Relaxed structures from a DFT study of these cases:
- a Si vacancy near the interface of nitrided SiO2 on 4H-SiC(11-20)
- a Si vacancy with added 4 H near the interface of nitrided SiO2 on 4H-SiC(11-20)

They can include metastable forms and reference structures, such as a clean host or a free molecule. Learned potentials proposed many of the starting structures, and made any amorphous part.

A periodic cell (C68H5N12O60Si107, charge +1), relaxed in r2SCAN:
252
Lattice="10.6618 0 0 0 10.0772 0 0.2082 1.0451 27.3764" pbc="T T T"
Si 2.627 0.176 0.586
C 2.717 2.136 0.558
Si 0.943 2.887 0.625
Si 8.009 0.407 0.714
Si 9.942 5.391 0.671
Si 6.188 7.823 0.701
C 6.294 9.696 0.696
Si 6.261 2.86 0.773
Si 4.58 5.292 0.77
Si 0.926 7.848 0.76
N 0.998 9.61 0.848
N 7.845 2.157 0.907
N 0.868 4.649 0.852
N 6.203 4.612 0.896
N 4.616 7.044 0.91
N 10.002 7.142 0.896
C 0.034 2.135 2.129
C 8.926 4.675 2.121
C 3.61 9.666 2.126
Si 0.066 0.247 2.158
Si 5.367 0.271 2.19
C 5.34 2.154 2.242
Si 3.575 2.75 2.192
Si 8.904 2.784 2.167
C 3.574 4.648 2.218
Si 1.812 5.279 2.195
Si 7.156 5.291 2.19
C 1.865 7.16 2.218
C 7.194 7.179 2.15
Si 3.635 7.761 2.201
Si 8.969 7.807 2.168
C 8.953 9.707 2.152
Si 2.713 0.228 3.701
Si 8.06 0.256 3.722
C 2.688 2.126 3.726
C 8.056 2.158 3.747
Si 0.912 2.758 3.712
C 0.925 4.652 3.747
Si 9.811 5.288 3.717
C 9.82 7.19 3.745
Si 0.944 7.803 3.735
Si 6.286 7.806 3.722
C 0.931 9.694 3.736
C 6.277 9.697 3.725
Si 6.263 2.773 3.755
C 6.276 4.667 3.758
Si 4.486 5.279 3.755
C 4.504 7.181 3.768
Si 5.392 0.248 5.266
Si 0.046 0.255 5.263
C 0.043 2.142 5.272
C 5.376 2.142 5.289
Si 3.594 2.755 5.271
Si 8.929 2.767 5.283
C 3.596 4.65 5.294
C 8.931 4.657 5.272
Si 1.815 5.27 5.278
Si 7.155 5.286 5.284
C 1.822 7.182 5.296
C 7.159 7.182 5.271
Si 3.618 7.814 5.282
Si 8.924 7.809 5.263
C 3.608 9.694 5.264
C 8.936 9.695 5.273
Si 0.839 7.854 6.746
C 2.713 2.133 6.824
C 8.046 2.143 6.829
Si 0.933 2.751 6.814
Si 6.268 2.765 6.821
C 0.934 4.645 6.828
C 6.271 4.655 6.829
Si 4.496 5.273 6.828
Si 9.817 5.273 6.814
C 4.497 7.183 6.843
C 9.798 7.173 6.815
Si 6.285 7.807 6.81
C 0.936 9.702 6.826
C 6.274 9.693 6.812
Si 2.724 10.32 6.81
Si 8.052 10.327 6.814
H 2.373 7.035 7.342
C 1.868 7.129 8.324
C 7.168 7.177 8.35
C 5.385 2.141 8.358
C 10.712 2.136 8.362
Si 3.608 2.75 8.37
Si 8.932 2.759 8.37
C 3.608 4.643 8.37
C 8.937 4.65 8.36
Si 1.819 5.196 8.384
Si 7.162 5.282 8.363
Si 3.722 7.844 8.422
Si 8.934 7.805 8.358
C 3.615 9.699 8.368
C 8.941 9.691 8.358
Si 5.404 10.332 8.353
Si 10.71 10.328 8.373
C 2.716 2.135 9.919
C 8.047 2.138 9.913
Si 0.932 2.74 9.914
Si 6.27 2.764 9.899
C 0.934 4.63 9.912
C 6.278 4.652 9.901
Si 4.506 5.271 9.909
Si 9.822 5.268 9.903
C 4.535 7.174 9.932
C 9.858 7.17 9.872
Si 0.949 7.819 9.906
Si 6.312 7.805 9.899
C 0.957 9.685 9.91
C 6.285 9.691 9.884
Si 2.733 10.324 9.923
Si 8.061 10.323 9.905
C 5.388 2.149 11.427
C 10.71 2.122 11.446
C 8.931 4.64 11.448
C 3.625 4.657 11.441
Si 1.84 5.259 11.438
Si 7.158 5.283 11.445
C 1.862 7.172 11.389
C 7.197 7.181 11.418
Si 8.98 7.8 11.431
C 8.949 9.69 11.441
Si 5.408 10.326 11.423
Si 8.925 2.744 11.47
Si 3.599 2.763 11.468
Si 3.645 7.803 11.469
C 3.619 9.696 11.461
Si 10.723 10.306 11.486
C 2.675 2.144 13.045
C 8.028 2.126 13.044
Si 0.899 2.718 13.02
Si 6.259 2.771 12.989
C 0.938 4.623 12.978
C 6.275 4.661 13.019
Si 4.491 5.289 13.008
Si 9.851 5.281 12.966
C 4.566 7.172 13.02
C 9.9 7.169 12.954
Si 1.002 7.789 12.971
Si 6.333 7.799 12.983
C 6.302 9.692 12.955
Si 2.715 10.338 13.017
Si 8.079 10.299 13.018
C 0.96 9.675 13.076
N 2.027 7.101 14.218
N 10.582 2.002 14.327
N 5.232 2.14 14.26
N 3.499 4.624 14.314
N 7.336 7.137 14.275
N 9.021 9.577 14.347
Si 1.891 5.368 14.416
Si 8.947 7.817 14.443
Si 5.359 10.455 14.383
Si 9 2.765 14.548
Si 3.652 2.872 14.483
C 9.007 4.668 14.549
Si 7.249 5.377 14.476
Si 3.599 7.821 14.489
C 3.659 9.686 14.488
Si 10.608 10.326 14.576
H 3.152 10.04 15.397
O 6.366 10.108 15.583
O 0.928 5.158 15.729
O 9.66 7.111 15.745
H 8.417 2.267 15.811
O 6.461 4.925 15.808
Si 9.988 5.499 15.928
O 4.18 7.308 15.909
O 3.148 2.517 16.002
O 0.454 9.886 16.08
O 4.157 4.674 17.125
Si 5.74 5.041 17.236
Si 6.401 10.008 17.17
Si 3.336 3.315 17.426
O 9.539 5.051 17.411
Si 4.639 7.587 17.437
O 5.136 9.114 17.613
O 7.78 9.326 17.591
Si 0.538 9.964 17.722
O 6.412 1.408 17.77
O 5.845 6.559 17.765
O 0.39 1.44 18.112
O 1.897 3.572 18.081
O 6.412 3.99 18.251
O 1.964 9.431 18.265
O 4.223 2.498 18.516
O 3.424 7.326 18.464
O 10.085 9.134 18.569
Si 5.833 2.556 18.721
Si 0.94 2.652 19.012
Si 9.87 5.014 18.997
Si 8.531 9.27 19.016
O 0.431 6.036 19.316
Si 2.747 8.502 19.345
O 10.315 3.526 19.442
O 7.888 8.011 19.794
O 8.612 5.481 19.911
O 8.27 10.579 19.946
O 3.951 9.303 20.061
O 6.311 2.318 20.227
O 1.81 2.138 20.268
O 1.783 7.906 20.501
Si 0.659 6.782 20.743
Si 8.429 6.855 20.773
Si 7.212 1.193 20.969
O 9.897 7.394 21.233
Si 4.563 9.772 21.477
O 6.149 10.136 21.46
Si 2.349 1.822 21.743
O 3.746 1.033 21.837
O 1.039 5.704 21.897
O 7.459 6.621 22.035
O 8.06 1.951 22.125
O 1.175 0.96 22.468
O 4.298 8.58 22.538
O 2.639 3.16 22.616
O 9.684 4.11 22.639
O 7.002 4.21 22.939
Si 8.328 3.272 23.034
Si 0.182 5.148 23.159
Si 6.835 5.787 23.291
O 5.3 6.299 23.559
Si 4.939 7.877 23.838
O 10.178 6.359 23.971
O 6.392 8.529 24.053
Si 1.022 10.835 24.063
Si 2.312 3.384 24.183
O 1.201 4.537 24.247
O 10.136 10.709 24.439
O 1.909 9.579 24.522
O 8.589 2.787 24.568
O 7.684 5.978 24.669
O 1.65 2.05 24.817
O 7.559 10.522 25.023
O 3.599 3.742 25.08
Si 9.093 6.654 25.106
O 4.014 8.218 25.14
O 8.886 8.255 25.052
Si 8.897 1.331 25.187
Si 7.431 8.932 25.191
Si 2.853 9.168 25.762
Si 4.039 3.997 26.605
O 9.529 6.12 26.578
O 6.902 8.398 26.621
O 3.392 10.488 26.615
O 9.172 1.322 26.779
O 5.59 3.478 26.827
H 0.402 3.62 26.772
O 4.104 5.625 26.843
O 1.891 8.367 26.797
H 5.965 11.087 27.18

A periodic cell (C68H5N12O60Si107, charge -1), relaxed in r2SCAN:
252
Lattice="10.6618 0 0 0 10.0772 0 0.2082 1.0451 27.3764" pbc="T T T"
Si 2.632 0.175 0.605
C 2.721 2.134 0.559
Si 0.946 2.89 0.643
Si 8.011 0.404 0.736
Si 9.953 5.389 0.692
Si 6.192 7.818 0.717
C 6.3 9.692 0.703
Si 6.265 2.857 0.786
Si 4.584 5.288 0.774
Si 0.932 7.845 0.777
N 1.001 9.61 0.847
N 7.852 2.155 0.906
N 6.211 4.61 0.891
N 0.877 4.651 0.853
N 4.618 7.042 0.898
N 10.005 7.141 0.896
C 0.04 2.136 2.132
C 8.935 4.672 2.123
C 7.201 7.174 2.149
C 3.616 9.66 2.126
Si 0.073 0.248 2.174
Si 5.372 0.266 2.205
C 5.344 2.149 2.244
Si 3.579 2.75 2.206
Si 8.912 2.783 2.179
C 3.579 4.645 2.206
Si 1.813 5.274 2.226
Si 7.166 5.285 2.2
C 1.871 7.158 2.216
Si 3.642 7.752 2.212
Si 8.976 7.801 2.185
C 8.96 9.704 2.157
Si 2.712 0.222 3.712
Si 8.066 0.251 3.739
C 2.688 2.114 3.72
C 8.061 2.153 3.748
Si 0.919 2.774 3.733
C 6.287 4.664 3.75
Si 9.832 5.284 3.739
C 9.824 7.188 3.748
Si 6.293 7.798 3.737
C 0.932 9.693 3.734
C 6.284 9.691 3.728
Si 6.269 2.772 3.767
C 0.944 4.66 3.773
Si 4.496 5.264 3.753
C 4.514 7.173 3.763
Si 0.95 7.802 3.752
C 3.63 4.596 5.239
Si 0.056 0.244 5.281
Si 5.396 0.242 5.277
C 0.043 2.13 5.271
C 5.386 2.13 5.29
Si 3.604 2.743 5.267
Si 8.935 2.769 5.291
C 8.921 4.656 5.27
Si 7.144 5.283 5.3
C 1.829 7.201 5.274
C 7.172 7.181 5.275
Si 3.616 7.806 5.294
Si 8.945 7.799 5.288
C 3.613 9.695 5.262
C 8.941 9.69 5.279
Si 1.877 5.3 5.381
C 2.714 2.136 6.823
C 8.044 2.146 6.83
Si 0.925 2.751 6.819
Si 6.262 2.783 6.826
C 0.878 4.604 6.824
C 6.24 4.666 6.828
Si 4.382 5.304 6.828
Si 9.812 5.271 6.818
H 2.719 5.872 6.827
C 4.518 7.203 6.831
C 9.829 7.173 6.823
Si 0.946 7.807 6.824
Si 6.283 7.806 6.816
C 0.94 9.696 6.828
C 6.282 9.693 6.815
Si 2.719 10.323 6.816
Si 8.053 10.329 6.82
Si 1.886 5.307 8.261
Si 5.39 10.324 8.349
C 5.386 2.132 8.359
C 10.707 2.13 8.368
Si 3.61 2.752 8.377
Si 8.934 2.766 8.368
C 3.635 4.604 8.418
C 8.922 4.652 8.365
Si 7.145 5.282 8.352
C 1.827 7.205 8.373
C 7.169 7.178 8.353
Si 3.611 7.809 8.365
Si 8.944 7.797 8.356
C 3.61 9.698 8.366
C 8.941 9.688 8.361
Si 10.716 10.321 8.376
C 2.707 2.13 9.923
C 8.042 2.138 9.915
Si 0.934 2.776 9.896
Si 6.266 2.768 9.89
C 0.951 4.658 9.874
C 6.278 4.655 9.91
Si 4.502 5.271 9.909
Si 9.838 5.276 9.889
C 4.509 7.176 9.91
C 9.836 7.175 9.894
Si 0.95 7.802 9.898
Si 6.284 7.8 9.885
C 0.942 9.69 9.932
C 6.278 9.689 9.885
Si 2.718 10.32 9.912
Si 8.055 10.321 9.899
C 10.705 2.137 11.444
C 5.381 2.15 11.428
C 8.928 4.645 11.448
Si 1.829 5.269 11.409
Si 7.157 5.288 11.435
C 1.849 7.178 11.422
C 7.178 7.186 11.421
Si 3.629 7.799 11.447
Si 8.964 7.801 11.423
C 8.94 9.695 11.446
Si 5.397 10.326 11.411
Si 3.59 2.77 11.455
Si 8.922 2.753 11.459
C 3.618 4.66 11.452
C 3.611 9.697 11.461
Si 10.717 10.319 11.474
C 2.665 2.147 13.046
C 8.018 2.129 13.044
Si 0.89 2.728 13.008
Si 6.25 2.775 12.979
C 0.933 4.63 12.977
C 6.266 4.664 13.021
Si 4.479 5.291 13
Si 9.847 5.285 12.953
C 4.553 7.174 13.023
C 9.889 7.173 12.961
Si 0.997 7.79 12.972
Si 6.319 7.799 12.974
C 6.293 9.695 12.956
Si 2.705 10.339 13.005
Si 8.07 10.302 13.008
C 0.951 9.68 13.083
N 2.012 7.11 14.249
N 10.575 2.009 14.33
N 5.224 2.147 14.264
N 3.493 4.629 14.326
N 7.323 7.142 14.281
Si 1.881 5.373 14.407
Si 8.937 7.819 14.434
N 9.009 9.583 14.354
Si 5.346 10.46 14.369
Si 8.991 2.768 14.535
Si 3.641 2.876 14.468
C 8.998 4.671 14.547
Si 7.242 5.382 14.461
Si 3.588 7.824 14.479
C 3.65 9.69 14.486
Si 10.598 10.333 14.56
H 3.14 10.046 15.391
O 6.343 10.122 15.589
O 0.918 5.157 15.733
H 8.413 2.277 15.807
O 6.466 4.936 15.815
O 9.641 7.113 15.753
Si 9.979 5.502 15.91
O 4.18 7.327 15.915
O 3.147 2.522 16.005
O 0.438 9.903 16.087
O 4.155 4.688 17.14
Si 5.739 5.054 17.23
Si 6.395 10.02 17.166
Si 3.336 3.324 17.414
O 9.54 5.057 17.41
Si 4.638 7.599 17.434
O 5.141 9.122 17.64
O 7.776 9.341 17.593
Si 0.529 9.979 17.714
O 6.415 1.412 17.79
O 5.838 6.568 17.777
O 0.385 1.45 18.133
O 1.902 3.582 18.089
O 6.407 4.004 18.257
O 1.954 9.445 18.27
O 4.22 2.507 18.515
O 3.427 7.343 18.475
O 10.081 9.151 18.58
Si 5.828 2.57 18.72
Si 0.945 2.666 19.018
Si 9.875 5.028 18.987
Si 8.526 9.286 19.014
O 0.434 6.054 19.315
Si 2.743 8.519 19.344
O 10.326 3.547 19.455
O 7.886 8.028 19.8
O 8.62 5.496 19.911
O 8.264 10.593 19.95
O 3.936 9.332 20.067
O 6.303 2.337 20.232
O 1.816 2.154 20.278
O 1.784 7.919 20.506
Si 0.658 6.795 20.742
Si 8.431 6.869 20.773
Si 7.206 1.211 20.968
O 9.899 7.411 21.232
Si 4.558 9.786 21.483
O 6.143 10.155 21.461
Si 2.346 1.837 21.756
O 3.744 1.045 21.858
O 1.035 5.717 21.897
O 7.463 6.631 22.034
O 8.058 1.968 22.122
O 1.17 0.974 22.472
O 4.305 8.582 22.531
O 2.638 3.174 22.626
O 9.691 4.116 22.646
O 7.009 4.225 22.937
Si 8.332 3.282 23.042
Si 0.184 5.162 23.166
Si 6.842 5.801 23.297
O 5.303 6.309 23.553
Si 4.939 7.886 23.843
O 10.172 6.373 23.967
O 6.393 8.536 24.052
Si 1.018 10.847 24.072
Si 2.317 3.399 24.2
O 1.213 4.562 24.247
O 10.129 10.723 24.432
O 1.914 9.595 24.518
O 8.588 2.793 24.57
O 7.692 5.989 24.67
O 1.635 2.07 24.815
O 8.883 8.267 25.042
O 7.556 10.53 24.999
O 3.608 3.74 25.085
Si 9.099 6.667 25.123
O 4.003 8.228 25.129
Si 8.892 1.336 25.198
Si 7.428 8.942 25.199
Si 2.848 9.179 25.775
Si 4.045 3.994 26.624
O 9.543 6.13 26.578
O 6.9 8.408 26.618
O 3.391 10.499 26.608
O 9.163 1.314 26.78
O 5.598 3.474 26.828
H 0.415 3.626 26.78
O 4.119 5.624 26.829
O 1.878 8.375 26.787
H 5.967 11.087 27.191

A periodic cell (C68H5N12O60Si107, net moment 1 μB), relaxed in r2SCAN:
252
Lattice="10.6618 0 0 0 10.0772 0 0.2082 1.0451 27.3764" pbc="T T T"
Si 2.632 0.171 0.595
C 2.722 2.132 0.558
Si 0.946 2.881 0.631
Si 8.013 0.402 0.724
Si 9.948 5.387 0.678
Si 6.195 7.817 0.708
C 6.3 9.69 0.699
Si 6.265 2.854 0.779
N 0.874 4.644 0.847
Si 4.586 5.287 0.773
Si 0.932 7.843 0.767
N 1.002 9.606 0.847
N 7.851 2.152 0.905
N 6.21 4.607 0.894
N 4.621 7.039 0.903
N 10.007 7.138 0.895
C 0.039 2.129 2.129
C 8.932 4.669 2.12
C 7.202 7.173 2.149
C 3.616 9.66 2.125
Si 0.073 0.24 2.167
Si 5.373 0.265 2.197
C 5.345 2.148 2.242
Si 3.58 2.746 2.199
Si 8.909 2.779 2.172
C 3.58 4.643 2.216
Si 1.817 5.274 2.197
Si 7.163 5.285 2.194
C 1.871 7.155 2.216
Si 3.642 7.754 2.205
Si 8.976 7.8 2.176
C 8.959 9.702 2.154
Si 2.717 0.22 3.708
Si 8.066 0.251 3.73
C 2.692 2.119 3.724
C 8.062 2.153 3.747
Si 0.916 2.753 3.719
C 0.932 4.646 3.741
Si 9.818 5.284 3.724
C 9.827 7.185 3.745
Si 6.295 7.8 3.729
C 0.936 9.687 3.737
C 6.283 9.692 3.726
Si 6.269 2.769 3.76
C 6.283 4.662 3.756
Si 4.493 5.276 3.758
C 4.514 7.177 3.763
Si 0.954 7.795 3.75
Si 0.057 0.241 5.278
Si 5.392 0.24 5.27
C 0.047 2.132 5.271
C 5.38 2.136 5.286
Si 3.598 2.752 5.273
Si 8.936 2.764 5.287
C 3.604 4.642 5.286
C 8.937 4.653 5.272
Si 1.827 5.272 5.276
Si 7.162 5.284 5.288
C 1.839 7.171 5.284
C 7.171 7.179 5.273
Si 3.618 7.798 5.288
Si 8.942 7.804 5.276
C 3.612 9.686 5.263
C 8.941 9.692 5.274
C 2.718 2.132 6.82
C 8.045 2.136 6.825
Si 0.94 2.748 6.812
Si 6.268 2.763 6.822
C 0.951 4.626 6.802
C 6.269 4.652 6.824
Si 4.491 5.277 6.825
Si 9.835 5.279 6.828
C 4.502 7.174 6.827
C 9.83 7.188 6.814
Si 0.952 7.808 6.815
Si 6.278 7.8 6.812
C 0.946 9.692 6.824
C 6.275 9.688 6.812
Si 2.724 10.318 6.813
Si 8.052 10.322 6.815
C 7.166 7.176 8.348
Si 5.388 10.323 8.35
C 5.38 2.139 8.356
C 10.713 2.132 8.359
Si 8.931 2.749 8.368
Si 3.603 2.762 8.365
C 8.914 4.628 8.358
C 3.603 4.65 8.362
Si 1.812 5.276 8.36
Si 7.154 5.28 8.36
H 10.717 5.993 8.357
C 1.844 7.186 8.354
Si 3.622 7.803 8.365
Si 8.938 7.809 8.356
C 3.611 9.691 8.359
C 8.94 9.693 8.359
Si 10.719 10.318 8.371
C 2.715 2.133 9.914
C 8.041 2.134 9.914
Si 0.933 2.744 9.908
Si 6.264 2.764 9.893
C 0.948 4.623 9.918
C 6.269 4.653 9.9
Si 4.494 5.281 9.898
Si 9.829 5.273 9.889
C 4.509 7.179 9.906
C 9.834 7.183 9.896
Si 0.958 7.805 9.898
Si 6.285 7.801 9.887
C 0.948 9.69 9.925
C 6.277 9.689 9.881
Si 2.726 10.317 9.91
Si 8.054 10.32 9.903
C 5.382 2.148 11.425
C 10.702 2.127 11.446
C 8.923 4.642 11.447
C 3.62 4.657 11.439
Si 1.835 5.265 11.438
Si 7.151 5.286 11.438
C 1.849 7.174 11.419
C 7.176 7.183 11.418
Si 8.96 7.803 11.435
C 8.939 9.693 11.445
Si 5.398 10.324 11.415
Si 8.919 2.748 11.464
Si 3.592 2.765 11.458
Si 3.631 7.799 11.451
C 3.611 9.696 11.458
Si 10.717 10.309 11.48
C 2.666 2.145 13.041
C 8.019 2.127 13.044
Si 0.89 2.722 13.014
Si 6.25 2.772 12.983
C 0.93 4.626 12.983
C 6.266 4.662 13.018
Si 4.482 5.29 13
Si 9.842 5.283 12.959
C 4.553 7.173 13.018
C 9.887 7.171 12.962
Si 0.995 7.788 12.977
Si 6.318 7.798 12.978
C 6.293 9.693 12.955
Si 2.705 10.337 13.008
Si 8.069 10.3 13.015
C 0.951 9.677 13.081
N 2.013 7.106 14.243
N 10.574 2.005 14.329
N 5.223 2.143 14.26
N 3.491 4.626 14.316
N 7.322 7.139 14.278
Si 1.881 5.371 14.416
Si 8.935 7.817 14.442
N 9.009 9.58 14.352
Si 5.347 10.457 14.374
Si 8.99 2.766 14.541
Si 3.642 2.874 14.472
C 8.997 4.669 14.548
Si 7.24 5.379 14.467
Si 3.589 7.822 14.482
C 3.65 9.687 14.485
Si 10.599 10.329 14.567
H 3.14 10.043 15.391
O 6.349 10.115 15.585
O 0.917 5.155 15.735
H 8.411 2.271 15.809
O 6.458 4.928 15.81
O 9.642 7.11 15.753
Si 9.977 5.499 15.92
O 4.182 7.317 15.909
O 3.142 2.519 16
O 0.442 9.894 16.084
O 4.152 4.679 17.131
Si 5.736 5.045 17.232
Si 6.395 10.011 17.167
Si 3.332 3.317 17.417
O 9.533 5.05 17.411
Si 4.636 7.591 17.433
O 5.136 9.115 17.627
O 7.775 9.329 17.59
Si 0.53 9.969 17.718
O 6.413 1.407 17.78
O 5.838 6.561 17.771
O 0.384 1.442 18.125
O 1.897 3.574 18.084
O 6.405 3.994 18.253
O 1.956 9.436 18.267
O 4.218 2.497 18.511
O 3.422 7.332 18.465
O 10.081 9.139 18.573
Si 5.827 2.56 18.718
Si 0.94 2.657 19.015
Si 9.869 5.018 18.991
Si 8.526 9.275 19.013
O 0.429 6.043 19.313
Si 2.743 8.507 19.342
O 10.319 3.534 19.45
O 7.885 8.017 19.797
O 8.613 5.485 19.912
O 8.264 10.583 19.945
O 3.942 9.312 20.063
O 6.303 2.324 20.228
O 1.811 2.146 20.273
O 1.782 7.909 20.501
Si 0.657 6.785 20.74
Si 8.429 6.859 20.773
Si 7.206 1.199 20.965
O 9.897 7.399 21.233
Si 4.56 9.774 21.478
O 6.145 10.141 21.459
Si 2.348 1.827 21.748
O 3.744 1.035 21.845
O 1.036 5.706 21.894
O 7.46 6.623 22.035
O 8.057 1.956 22.121
O 1.173 0.965 22.47
O 4.301 8.578 22.534
O 2.642 3.163 22.621
O 9.686 4.108 22.64
O 7.005 4.214 22.937
Si 8.329 3.273 23.035
Si 0.182 5.151 23.159
Si 6.838 5.79 23.293
O 5.301 6.3 23.556
Si 4.939 7.878 23.84
O 10.175 6.361 23.967
O 6.393 8.529 24.052
Si 1.022 10.838 24.067
Si 2.315 3.389 24.191
O 1.206 4.544 24.244
O 10.134 10.713 24.436
O 1.913 9.584 24.52
O 8.589 2.786 24.566
O 7.688 5.98 24.669
O 1.646 2.056 24.816
O 8.886 8.257 25.044
O 7.559 10.523 25.011
O 3.603 3.741 25.083
Si 9.096 6.657 25.112
O 4.01 8.219 25.134
Si 8.896 1.331 25.191
Si 7.431 8.933 25.194
Si 2.852 9.17 25.767
Si 4.043 3.993 26.614
O 9.536 6.122 26.575
O 6.905 8.398 26.619
O 3.393 10.49 26.611
O 9.17 1.315 26.778
O 5.596 3.474 26.826
H 0.41 3.615 26.774
O 4.112 5.621 26.84
O 1.887 8.367 26.791
H 5.969 11.082 27.184
